Relaxed structures from a DFT study of these cases:
- an O vacancy with added F near the interface of amorphous HfO2 on monolayer MoS2
- an O vacancy near the interface of amorphous HfO2 on monolayer MoS2

They can include metastable forms and reference structures, such as a clean host or a free molecule. Learned potentials proposed many of the starting structures, and made any amorphous part.

A periodic cell (FH8Hf46Mo16O95S32, charge +1), relaxed in r2SCAN+rVV10:
198
Lattice="12.6898 0 0 0 10.9897 0 0 0 19.6023" pbc="T T T"
S 1.356 1.41 1.535
S 4.51 1.417 1.537
S 7.681 1.412 1.505
S 10.882 1.42 1.535
S 9.294 4.14 1.514
S 12.471 4.145 1.52
S 6.094 4.154 1.518
S 1.365 6.901 1.512
S 7.681 6.905 1.494
S 10.878 6.89 1.478
S 2.952 9.667 1.521
S 6.098 9.669 1.542
S 9.288 9.683 1.506
S 12.481 9.665 1.485
S 2.933 4.155 1.557
S 4.5 6.922 1.55
Mo 9.277 5.991 3.041
Mo 10.889 8.731 3.023
Mo 2.934 0.495 3.097
Mo 6.106 0.502 3.09
Mo 9.273 0.507 3.067
Mo 12.458 0.482 3.082
Mo 1.35 3.238 3.105
Mo 4.526 3.244 3.099
Mo 7.693 3.246 3.062
Mo 10.877 3.252 3.089
Mo 2.936 5.991 3.1
Mo 6.108 5.993 3.07
Mo 12.462 5.988 3.06
Mo 1.361 8.734 3.06
Mo 4.524 8.746 3.097
Mo 7.692 8.736 3.055
S 1.328 1.39 4.64
S 7.692 1.424 4.634
S 10.848 1.406 4.638
S 6.125 4.17 4.631
S 9.275 4.176 4.622
S 12.453 4.18 4.644
S 1.346 6.91 4.636
S 4.537 6.907 4.646
S 7.704 6.911 4.61
S 10.854 6.907 4.581
S 2.929 9.645 4.646
S 9.298 9.627 4.568
S 12.461 9.621 4.597
S 6.127 9.652 4.648
S 4.522 1.411 4.657
S 2.948 4.162 4.666
H 8.996 10.121 6.68
H 11.266 7.449 6.91
H 9.01 3.418 7.149
F 2.447 2.05 7.191
O 12.124 7.53 7.348
O 11.891 10.692 7.261
O 12.069 2.581 7.41
H 6.28 5.431 7.407
O 9.137 10.792 7.359
Hf 10.697 1.213 7.54
O 1.571 4.729 7.63
O 6.665 6.31 7.557
O 3.598 6.646 7.621
O 5.282 3.87 7.784
O 8.95 2.823 7.917
O 4.269 9.819 7.86
O 1.886 9.806 7.983
O 5.107 1.105 8.277
Hf 3.584 4.771 8.275
O 11.008 5.003 8.348
Hf 3.089 0.492 8.398
Hf 12.62 9.305 8.396
Hf 0.955 2.934 8.508
O 7.54 8.985 8.482
Hf 0.068 5.866 8.553
Hf 6.567 2.603 8.666
Hf 3.225 8.232 8.654
Hf 5.963 10.217 8.865
O 1.267 7.535 9.054
O 7.462 0.686 9.238
O 1.102 1.107 9.276
Hf 7.182 7.049 9.26
O 10.453 0.725 9.438
O 9.091 6.428 9.42
O 10.69 8.853 9.398
Hf 9.084 10.065 9.403
O 2.94 3.164 9.526
O 7.454 4.392 9.55
Hf 9.59 4.401 9.612
O 5.27 8.087 9.577
O 0.54 4.282 9.929
O 3.683 5.526 10.161
O 3.173 0.13 10.332
O 0.411 9.721 10.347
O 12.176 6.555 10.44
O 5.923 2.541 10.527
O 11.111 3.196 10.59
O 3.032 8.268 10.774
O 8.427 8.541 10.847
O 5.775 10.57 10.797
Hf 10.191 7.356 10.942
O 8.541 2.655 11.011
O 6.484 6.22 11.086
Hf 1.142 0.498 11.207
Hf 0.846 7.954 11.179
Hf 10.292 1.57 11.327
Hf 4.601 6.956 11.308
O 8.856 10.937 11.309
Hf 7.087 1.069 11.44
O 10.231 5.346 11.383
Hf 2.941 3.966 11.456
Hf 6.836 4.163 11.562
Hf 12.165 4.694 11.692
Hf 4.042 10.164 11.903
O 1.507 5.389 11.97
O 1.788 2.283 12.073
O 11.62 8.27 12.126
O 12.037 0.752 12.194
O 4.87 4.256 12.274
O 5.241 8.583 12.487
O 2.05 10.224 12.48
Hf 8.245 9.292 12.768
O 6.843 2.436 13.045
O 8.194 4.673 13.033
O 9.268 7.391 12.988
O 1.48 7.867 13.033
O 4.526 0.619 13.067
O 3.741 6.553 13.138
O 7.125 10.88 13.188
O 9.799 1.688 13.303
O 12.294 3.548 13.37
O 9.943 9.827 13.524
O 12.167 6.119 13.607
O 2.793 3.997 13.674
Hf 1.797 6.06 13.989
Hf 11.171 0.349 14.148
Hf 1.322 2.578 14.146
Hf 11.047 7.933 14.067
O 6.018 5.942 14.181
Hf 8.53 3.015 14.294
Hf 5.027 7.735 14.346
Hf 8.052 6.282 14.396
O 7.181 8.312 14.398
Hf 1.594 9.436 14.389
Hf 5.901 0.879 14.472
Hf 4.647 4.449 14.458
O 12.246 9.578 14.553
O 1.701 0.528 14.659
O 3.56 9.102 14.818
O 4.787 2.49 15.147
O 9.991 6.156 15.128
Hf 11.563 4.769 15.171
O 0.937 4.554 15.309
O 12.443 1.751 15.353
O 1.378 7.519 15.374
O 7.524 1.782 15.547
O 10.184 3.263 15.468
O 7.801 4.523 15.512
O 3.441 5.813 15.468
O 5.706 10.291 15.676
O 10.181 0.529 15.818
O 9.919 8.704 15.875
O 2.259 2.584 16.104
O 11.987 6.567 16.365
O 5.241 7.788 16.365
O 7.849 6.922 16.473
O 5.287 4.499 16.601
Hf 7.087 8.886 16.6
O 1.638 9.665 16.632
Hf 1.272 0.71 16.716
Hf 3.896 9.507 16.844
Hf 11.222 2.086 17.046
Hf 4.229 2.447 17.109
Hf 10.17 7.103 17.103
O 11.833 4.094 17.156
Hf 0.822 7.725 17.241
O 8.078 10.523 17.165
O 3.336 0.519 17.298
Hf 1.224 3.979 17.287
Hf 7.2 5.065 17.335
O 12.072 0.113 17.411
Hf 3.803 5.985 17.446
Hf 10.256 10.177 17.362
Hf 7.745 1.547 17.521
O 1.618 5.92 17.837
O 3.062 7.91 17.795
O 5.797 1.56 17.926
O 11.602 8.449 17.933
O 0.538 2.21 18.009
O 3.244 3.995 18.048
O 7.828 3.431 18.148
O 5.649 9.422 18.144
O 9.748 1.266 18.2
O 9.172 5.651 18.221
O 8.942 8.497 18.244
O 5.67 6.093 18.512
H 5.841 10.286 18.54
H 9.549 4.865 18.636
H 5.83 6.901 19.015
H 8.812 8.315 19.181

A periodic cell (FH8Hf46Mo16O95S32, charge +1), relaxed in r2SCAN+rVV10:
198
Lattice="12.6898 0 0 0 10.9897 0 0 0 19.6023" pbc="T T T"
S 1.424 1.326 1.543
S 4.559 1.334 1.549
S 7.722 1.329 1.488
S 10.947 1.33 1.51
S 6.137 4.076 1.524
S 9.344 4.062 1.495
S 12.539 4.062 1.511
S 1.427 6.816 1.519
S 7.727 6.818 1.497
S 10.938 6.804 1.471
S 3.013 9.583 1.537
S 6.147 9.576 1.545
S 9.345 9.584 1.493
S 12.549 9.578 1.482
S 2.991 4.07 1.571
S 4.552 6.837 1.571
Mo 9.326 0.418 3.033
Mo 7.748 3.163 3.049
Mo 9.332 5.907 3.033
Mo 10.95 8.646 3.015
Mo 2.99 0.41 3.116
Mo 6.16 0.416 3.089
Mo 12.519 0.396 3.076
Mo 1.405 3.152 3.113
Mo 4.579 3.159 3.115
Mo 10.932 3.168 3.062
Mo 2.989 5.905 3.114
Mo 6.162 5.908 3.086
Mo 12.518 5.9 3.057
Mo 1.419 8.648 3.068
Mo 7.75 8.649 3.053
Mo 4.58 8.66 3.115
S 7.759 1.34 4.614
S 10.89 1.32 4.59
S 6.19 4.078 4.641
S 9.335 4.087 4.605
S 12.496 4.089 4.635
S 1.392 6.822 4.643
S 7.768 6.827 4.612
S 10.911 6.823 4.575
S 9.363 9.549 4.552
S 12.516 9.54 4.595
S 1.381 1.31 4.662
S 4.586 1.323 4.668
S 2.993 4.08 4.68
S 4.588 6.819 4.668
S 2.982 9.556 4.662
S 6.191 9.57 4.654
H 8.754 9.919 6.709
H 11.396 7.428 6.824
H 8.805 3.405 7.067
F 2.723 2.292 7.207
O 11.729 10.671 7.157
O 11.686 2.564 7.25
O 8.936 10.648 7.311
Hf 10.435 1.106 7.389
H 6.111 5.469 7.409
O 12.188 7.554 7.364
O 6.602 6.305 7.518
O 1.313 4.522 7.742
O 8.733 2.815 7.838
O 5.211 3.924 7.822
O 3.261 6.535 7.761
O 4.199 9.902 7.878
O 1.817 9.977 7.977
O 5.12 1.148 8.268
Hf 3.38 4.54 8.337
Hf 3.037 0.695 8.402
Hf 12.584 9.412 8.362
O 11.261 4.899 8.511
O 7.479 8.928 8.535
Hf 6.524 2.652 8.613
Hf 0.217 6.008 8.649
Hf 3.173 8.279 8.629
Hf 0.159 3.077 8.726
Hf 5.918 10.225 8.84
O 1.199 7.76 9.144
O 7.447 0.668 9.247
O 1.008 1.354 9.231
Hf 7.148 6.959 9.246
O 10.359 0.721 9.332
O 9.136 6.42 9.373
O 10.666 8.841 9.396
Hf 9.036 10.012 9.407
O 7.448 4.505 9.55
O 5.2 8.045 9.507
Hf 9.586 4.403 9.63
O 3.114 3.068 9.71
O 0.757 4.477 10.125
O 3.593 5.521 10.201
O 3.079 0.239 10.34
O 0.286 9.926 10.301
O 11.361 3.083 10.381
O 5.998 2.578 10.508
O 12.221 6.659 10.543
O 3.01 8.369 10.753
O 5.69 10.621 10.762
O 8.681 2.761 10.907
Hf 10.21 7.351 10.943
O 8.438 8.531 10.867
O 6.424 6.253 11.099
Hf 1.12 0.635 11.16
Hf 0.789 8.214 11.232
Hf 10.317 1.563 11.252
O 10.273 5.282 11.334
Hf 4.528 6.987 11.266
O 8.884 10.955 11.293
Hf 7.093 1.06 11.372
Hf 2.939 3.984 11.507
Hf 6.817 4.201 11.564
Hf 12.256 4.785 11.78
Hf 3.966 10.207 11.876
O 1.73 2.338 12.136
O 11.565 8.395 12.14
O 12.014 0.797 12.19
O 1.517 5.393 12.162
O 4.896 4.245 12.318
O 1.921 10.226 12.418
O 5.179 8.631 12.457
Hf 8.245 9.303 12.772
O 6.896 2.428 12.976
O 8.188 4.704 13.018
O 9.284 7.393 12.986
O 4.441 0.628 13.091
O 3.745 6.58 13.143
O 1.463 7.9 13.054
O 7.063 10.867 13.105
O 9.788 1.731 13.231
O 12.258 3.578 13.41
O 12.104 6.166 13.605
O 9.902 9.875 13.565
O 2.833 3.987 13.75
Hf 11.148 0.41 14.133
Hf 1.835 6.113 14.051
Hf 11.031 7.985 14.087
Hf 1.319 2.619 14.181
O 6.015 5.992 14.197
Hf 8.533 3.033 14.27
Hf 5.027 7.787 14.317
Hf 5.884 0.892 14.424
Hf 8.046 6.303 14.395
O 7.187 8.34 14.379
Hf 1.568 9.484 14.399
Hf 4.666 4.476 14.485
O 12.224 9.643 14.55
O 1.712 0.562 14.669
O 3.53 9.117 14.815
O 4.815 2.507 15.158
Hf 11.546 4.799 15.183
O 9.974 6.18 15.157
O 0.928 4.594 15.325
O 12.44 1.768 15.37
O 1.317 7.578 15.396
O 7.519 1.791 15.503
O 10.174 3.28 15.46
O 7.777 4.536 15.493
O 3.45 5.864 15.494
O 5.702 10.316 15.635
O 10.169 0.572 15.815
O 9.925 8.724 15.875
O 2.253 2.611 16.134
O 11.972 6.578 16.41
O 5.234 7.838 16.352
O 7.836 6.946 16.467
O 5.278 4.519 16.619
Hf 7.07 8.912 16.594
Hf 1.265 0.738 16.733
O 1.624 9.698 16.652
Hf 3.882 9.529 16.837
Hf 11.213 2.106 17.055
Hf 4.229 2.467 17.112
Hf 10.153 7.127 17.119
O 8.07 10.551 17.133
O 11.82 4.108 17.163
O 3.335 0.544 17.302
Hf 1.214 4.006 17.308
Hf 7.196 5.086 17.325
Hf 0.801 7.756 17.27
O 12.056 0.139 17.422
Hf 10.243 10.207 17.356
Hf 7.742 1.57 17.483
Hf 3.796 6.01 17.468
O 3.056 7.937 17.804
O 5.804 1.578 17.922
O 1.609 5.949 17.854
O 0.528 2.233 18.029
O 11.578 8.482 17.951
O 7.833 3.45 18.124
O 3.239 4.022 18.059
O 5.636 9.489 18.127
O 9.73 1.281 18.201
O 9.154 5.676 18.233
O 8.905 8.528 18.229
O 5.678 6.125 18.506
H 5.819 10.369 18.494
H 9.527 4.888 18.648
H 5.847 6.92 19.027
H 8.775 8.381 19.172

A periodic cell (FH8Hf46Mo16O95S32, charge -1), relaxed in r2SCAN+rVV10:
198
Lattice="12.6898 0 0 0 10.9897 0 0 0 19.6023" pbc="T T T"
S 7.61 1.412 1.365
S 1.345 1.385 1.529
S 4.496 1.4 1.541
S 6.083 4.131 1.52
S 9.281 4.099 1.518
S 12.439 4.095 1.525
S 10.865 6.84 1.465
S 1.348 6.864 1.512
S 4.491 6.912 1.544
S 7.681 6.898 1.485
S 2.951 9.645 1.519
S 12.495 9.623 1.489
S 6.105 9.666 1.541
S 9.317 9.696 1.534
S 10.836 1.339 1.59
S 2.91 4.13 1.555
Mo 9.257 5.967 3.04
Mo 7.698 8.723 3.049
Mo 10.941 8.658 3.026
Mo 12.5 0.418 3.088
Mo 2.911 0.475 3.096
Mo 6.145 0.535 3.084
Mo 9.053 0.593 3.073
Mo 1.33 3.207 3.109
Mo 4.502 3.23 3.094
Mo 7.664 3.154 3.058
Mo 10.855 3.206 3.1
Mo 12.438 5.944 3.061
Mo 2.927 5.966 3.092
Mo 6.105 5.987 3.059
Mo 1.367 8.698 3.061
Mo 4.518 8.739 3.09
S 9.315 9.647 4.533
S 10.801 1.333 4.638
S 4.512 1.395 4.645
S 9.247 4.137 4.625
S 12.428 4.138 4.646
S 6.114 4.152 4.615
S 1.339 6.87 4.63
S 4.534 6.894 4.63
S 7.697 6.904 4.602
S 10.838 6.859 4.595
S 2.934 9.621 4.644
S 6.132 9.649 4.641
S 12.479 9.577 4.602
S 1.324 1.368 4.656
S 2.934 4.144 4.664
S 7.606 1.452 4.771
H 9.001 10.125 6.615
H 11.407 7.452 6.744
H 8.969 3.404 7.111
F 2.462 2.074 7.212
O 12.172 7.538 7.336
O 9.169 10.738 7.348
O 11.935 10.722 7.287
Hf 10.694 1.214 7.447
H 6.282 5.443 7.355
O 12.05 2.601 7.46
O 1.573 4.729 7.635
O 6.645 6.316 7.57
O 3.605 6.648 7.625
O 5.287 3.87 7.79
O 8.934 2.853 7.916
O 4.279 9.818 7.864
O 1.901 9.801 7.998
O 5.112 1.109 8.28
Hf 3.589 4.773 8.258
Hf 3.102 0.492 8.383
O 11.023 5.014 8.351
Hf 12.633 9.309 8.387
Hf 0.956 2.937 8.509
Hf 0.079 5.876 8.535
O 7.542 8.98 8.485
Hf 6.583 2.607 8.638
Hf 3.238 8.231 8.658
Hf 5.976 10.223 8.85
O 1.285 7.526 9.071
O 7.471 0.686 9.218
O 1.125 1.112 9.275
Hf 7.186 7.048 9.255
O 10.423 0.755 9.387
O 9.098 6.432 9.41
O 10.708 8.86 9.399
Hf 9.1 10.071 9.371
O 2.955 3.182 9.536
O 7.455 4.408 9.549
Hf 9.593 4.403 9.588
O 5.276 8.085 9.582
O 0.564 4.288 9.94
O 3.683 5.547 10.15
O 3.19 0.139 10.325
O 0.431 9.719 10.347
O 12.174 6.56 10.426
O 5.943 2.543 10.512
O 11.119 3.209 10.579
O 3.045 8.279 10.783
O 8.437 8.543 10.841
O 5.792 10.571 10.787
Hf 10.196 7.363 10.93
O 8.549 2.66 10.988
O 6.496 6.227 11.092
Hf 1.159 0.502 11.199
Hf 0.853 7.947 11.176
Hf 10.298 1.57 11.283
Hf 4.612 6.957 11.308
O 8.861 10.939 11.29
Hf 7.099 1.075 11.425
Hf 2.931 3.994 11.44
O 10.231 5.352 11.375
Hf 6.842 4.166 11.552
Hf 12.164 4.707 11.677
Hf 4.056 10.169 11.891
O 1.504 5.433 11.963
O 1.795 2.295 12.066
O 11.628 8.271 12.117
O 12.043 0.763 12.162
O 4.87 4.27 12.255
O 5.257 8.592 12.481
O 2.072 10.244 12.481
Hf 8.248 9.299 12.756
O 6.855 2.44 13.035
O 8.198 4.676 13.027
O 9.275 7.398 12.982
O 1.491 7.89 13.032
O 4.55 0.615 13.063
O 3.747 6.567 13.139
O 7.142 10.892 13.185
O 9.803 1.703 13.272
O 12.306 3.571 13.358
O 9.948 9.837 13.503
O 12.174 6.142 13.614
O 2.787 4.025 13.66
Hf 1.795 6.082 13.989
Hf 11.172 0.372 14.122
Hf 1.325 2.598 14.135
Hf 11.047 7.952 14.063
O 6.024 5.957 14.166
Hf 8.532 3.014 14.298
Hf 5.04 7.753 14.344
Hf 4.645 4.476 14.447
Hf 8.061 6.29 14.389
O 7.191 8.318 14.391
Hf 1.599 9.455 14.387
Hf 5.918 0.89 14.477
O 12.252 9.602 14.524
O 1.709 0.547 14.646
O 3.562 9.107 14.816
O 4.786 2.506 15.114
O 10 6.175 15.126
Hf 11.565 4.789 15.173
O 12.445 1.767 15.327
O 0.939 4.575 15.305
O 10.194 3.276 15.446
O 1.356 7.54 15.372
O 7.808 4.536 15.498
O 3.437 5.836 15.463
O 7.529 1.793 15.565
O 5.707 10.29 15.665
O 10.189 0.538 15.788
O 9.94 8.71 15.857
O 2.257 2.606 16.085
O 11.989 6.564 16.394
O 5.244 7.792 16.357
O 7.864 6.933 16.465
O 5.289 4.518 16.564
Hf 7.09 8.887 16.62
O 1.64 9.684 16.621
Hf 1.276 0.729 16.702
Hf 3.904 9.528 16.842
Hf 11.225 2.095 17.032
Hf 4.225 2.477 17.082
O 11.836 4.099 17.143
Hf 10.175 7.124 17.117
O 8.083 10.536 17.118
Hf 0.824 7.743 17.249
O 3.337 0.538 17.265
Hf 1.226 3.998 17.285
Hf 7.215 5.074 17.331
Hf 10.259 10.198 17.348
O 12.078 0.127 17.377
Hf 3.81 6.007 17.446
Hf 7.729 1.543 17.569
O 1.625 5.938 17.824
O 3.057 7.928 17.773
O 5.774 1.592 17.889
O 11.605 8.478 17.916
O 0.542 2.221 17.984
O 3.246 4.019 18.022
O 7.85 3.436 18.108
O 5.649 9.403 18.135
O 9.758 1.26 18.166
O 9.171 5.658 18.202
O 8.944 8.528 18.23
O 5.677 6.062 18.489
H 9.529 4.941 18.743
H 5.842 10.171 18.691
H 5.825 6.698 19.201
H 8.859 8.49 19.194

A periodic cell (FH8Hf46Mo16O95S32, net moment 1 μB), relaxed in r2SCAN+rVV10:
198
Lattice="12.6898 0 0 0 10.9897 0 0 0 19.6023" pbc="T T T"
S 1.357 1.423 1.54
S 4.51 1.432 1.538
S 7.681 1.424 1.507
S 10.884 1.431 1.547
S 9.298 4.149 1.52
S 6.097 4.164 1.522
S 12.472 4.153 1.524
S 1.366 6.913 1.511
S 4.501 6.939 1.548
S 7.685 6.916 1.493
S 10.881 6.896 1.48
S 2.954 9.682 1.52
S 6.1 9.687 1.541
S 9.292 9.692 1.508
S 12.485 9.677 1.484
S 2.934 4.166 1.559
Mo 9.277 5.998 3.041
Mo 7.686 8.747 3.05
Mo 10.899 8.739 3.019
Mo 2.934 0.509 3.095
Mo 6.104 0.515 3.089
Mo 9.267 0.519 3.068
Mo 12.462 0.485 3.083
Mo 1.353 3.251 3.107
Mo 4.525 3.258 3.098
Mo 7.694 3.258 3.062
Mo 10.876 3.266 3.094
Mo 2.938 6.002 3.094
Mo 6.107 6.005 3.065
Mo 12.465 5.997 3.058
Mo 1.363 8.746 3.056
Mo 4.527 8.763 3.091
S 1.331 1.402 4.636
S 7.689 1.437 4.631
S 10.846 1.414 4.641
S 6.126 4.184 4.626
S 9.274 4.188 4.623
S 12.458 4.193 4.641
S 1.352 6.922 4.626
S 4.539 6.923 4.634
S 7.704 6.923 4.6
S 10.857 6.918 4.574
S 9.3 9.632 4.557
S 12.467 9.628 4.591
S 2.932 9.658 4.638
S 6.128 9.666 4.642
S 4.523 1.425 4.652
S 2.952 4.178 4.663
H 8.994 10.123 6.65
H 11.363 7.446 6.79
H 8.991 3.41 7.13
F 2.455 2.054 7.2
O 12.158 7.526 7.339
O 11.906 10.7 7.276
O 12.061 2.585 7.435
H 6.282 5.429 7.378
O 9.145 10.77 7.353
Hf 10.694 1.211 7.504
O 1.573 4.723 7.635
O 6.656 6.304 7.567
O 3.604 6.639 7.625
O 5.286 3.861 7.787
O 8.939 2.828 7.91
O 4.274 9.81 7.863
O 1.892 9.795 7.99
O 5.11 1.098 8.277
Hf 3.587 4.764 8.264
Hf 3.095 0.483 8.389
O 11.014 5 8.352
Hf 12.626 9.3 8.389
Hf 0.958 2.928 8.508
Hf 0.073 5.863 8.544
O 7.541 8.976 8.483
Hf 6.574 2.598 8.656
Hf 3.23 8.223 8.655
Hf 5.968 10.212 8.858
O 1.276 7.522 9.065
O 7.466 0.679 9.23
O 1.113 1.102 9.275
Hf 7.184 7.043 9.258
O 10.438 0.733 9.416
O 9.092 6.42 9.418
O 10.698 8.848 9.397
Hf 9.091 10.06 9.388
O 2.949 3.164 9.531
O 7.455 4.388 9.551
Hf 9.592 4.395 9.604
O 5.273 8.079 9.58
O 0.55 4.276 9.934
O 3.683 5.526 10.156
O 3.18 0.124 10.327
O 0.418 9.713 10.345
O 12.176 6.55 10.434
O 5.93 2.533 10.521
O 11.115 3.194 10.588
O 3.039 8.265 10.779
O 8.432 8.534 10.844
O 5.782 10.562 10.792
Hf 10.194 7.351 10.935
O 8.545 2.647 11.002
O 6.49 6.214 11.089
Hf 1.15 0.491 11.202
Hf 0.849 7.945 11.177
Hf 10.296 1.561 11.309
Hf 4.606 6.947 11.307
O 8.86 10.928 11.3
Hf 7.094 1.063 11.431
Hf 2.938 3.968 11.449
O 10.233 5.341 11.379
Hf 6.838 4.156 11.557
Hf 12.166 4.691 11.686
Hf 4.047 10.154 11.895
O 1.507 5.395 11.969
O 1.792 2.278 12.07
O 11.624 8.262 12.122
O 12.04 0.747 12.18
O 4.871 4.253 12.266
O 5.249 8.577 12.485
O 2.058 10.22 12.479
Hf 8.246 9.285 12.762
O 6.847 2.429 13.038
O 8.197 4.665 13.028
O 9.272 7.384 12.984
O 1.485 7.865 13.033
O 4.532 0.605 13.065
O 3.744 6.55 13.137
O 7.132 10.875 13.183
O 9.802 1.683 13.29
O 12.3 3.547 13.365
O 9.945 9.822 13.514
O 12.171 6.119 13.611
O 2.793 3.997 13.669
Hf 1.798 6.058 13.989
Hf 11.173 0.348 14.137
Hf 1.325 2.575 14.141
Hf 11.047 7.931 14.064
O 6.022 5.938 14.173
Hf 8.533 3.006 14.29
Hf 5.033 7.732 14.344
Hf 8.056 6.275 14.392
O 7.187 8.303 14.394
Hf 1.596 9.432 14.388
Hf 5.905 0.87 14.47
Hf 4.648 4.449 14.456
O 12.248 9.577 14.54
O 1.704 0.524 14.652
O 3.56 9.09 14.816
O 4.788 2.483 15.134
O 9.997 6.153 15.125
Hf 11.565 4.765 15.172
O 12.444 1.746 15.341
O 0.94 4.55 15.307
O 1.366 7.516 15.373
O 7.527 1.774 15.544
O 10.188 3.257 15.458
O 7.804 4.516 15.503
O 3.442 5.812 15.466
O 5.706 10.277 15.665
O 10.184 0.521 15.804
O 9.93 8.693 15.865
O 2.26 2.58 16.096
O 11.99 6.548 16.383
O 5.242 7.777 16.361
O 7.856 6.912 16.467
O 5.291 4.495 16.582
Hf 7.087 8.871 16.61
O 1.639 9.661 16.628
Hf 1.276 0.706 16.71
Hf 3.899 9.502 16.843
Hf 11.225 2.076 17.04
Hf 4.231 2.444 17.099
O 11.836 4.081 17.149
Hf 10.173 7.099 17.107
O 8.081 10.515 17.139
Hf 0.824 7.719 17.247
O 3.339 0.515 17.282
Hf 1.227 3.973 17.287
Hf 7.209 5.054 17.334
O 12.075 0.106 17.393
Hf 3.808 5.981 17.448
Hf 10.258 10.173 17.357
Hf 7.745 1.534 17.523
O 1.624 5.913 17.83
O 3.059 7.904 17.783
O 5.796 1.556 17.908
O 11.603 8.45 17.922
O 0.541 2.2 17.997
O 3.248 3.99 18.034
O 7.842 3.418 18.128
O 5.648 9.41 18.136
O 9.752 1.247 18.184
O 9.171 5.643 18.211
O 8.94 8.497 18.233
O 5.673 6.056 18.5
H 5.837 10.248 18.583
H 9.538 4.893 18.695
H 5.825 6.754 19.149
H 8.815 8.355 19.179
